V7Ag (Im-3m)

This crystal was derived from V7Rh (Im-3m; itself a constructed crystal) by replacing Rh by Ag.

How was it computed?
We optimised the atoms and lattice with plane-wave r2SCAN, keeping the symmetry. For comparison we relaxed it with the hybrid HSE06, PBEsol and the machine-learned potential PET-OMAD-S.

Computing times, on virtual CPUs of a shared AMD EPYC server
Method | k-points | One run
r2SCAN | 9×9×9 | 29 s on 1 CPU
PBEsol | 9×9×9 | 15 s on 1 CPU
r2SCAN+SOC | 9×9×9 | 48 s on 1 CPU
HSE06 | 7×7×7 | 32 s on 6 CPUs
PET-OMAD-S | n/a | under 1 s on 1 CPU
One run is the wall time to compute the 8-atom cell from scratch, at fixed geometry with those k-points, plus any analysis of its bands, orbitals and charges, which differs between methods.

HSE06 tends to make a metal's bands too wide and its moments too large, so a GGA is often nearer to measurement. The density of states is a broadened average over interpolated bands, and can be 20% or more from the value at the Fermi level itself.

Where are the atoms?
The crystal is cubic (Im-3m). Its primitive cell in fractional coordinates:
a, b, c = 5.216, 5.216, 5.216 Å; α, β, γ = 109.47°, 109.47°, 109.47°
V 0 0.5 0.5
V 0.5 0 0.5
V 0.5 0.5 0
V 0.5 0.5 0.5
V 0.5 0 0
V 0 0 0.5
V 0 0.5 0
Ag 0 0 0

What does the calculation predict?
Property | r2SCAN | HSE06 | PBEsol | PET-OMAD-S
Formation energy (eV/atom) | 0.178 | 0.208 | 0.156 | 0.166
Volume per atom (Å³) | 13.66 | 13.44 | 13.35 | 13.39
Bulk modulus (GPa) | 188 | 199 | 193 | 173
Density of states at E_F (states/eV per atom) | 1.27 | 0.94 | 1.23 | n/a
Shear modulus (GPa) | 49 | n/a | 61 | 50
Debye temperature from elasticity (K) | 371 | n/a | 412 | 373
Highest phonon at Γ (cm⁻¹) | n/a | 314 | 317 | 317

It has no band gap in r2SCAN, and the states at the Fermi level are mainly V d. It has none in HSE06 either.

What is known of its stability?
At 0 K, PBEsol finds no imaginary vibration at the zone centre. In r2SCAN it is unstable against its elements.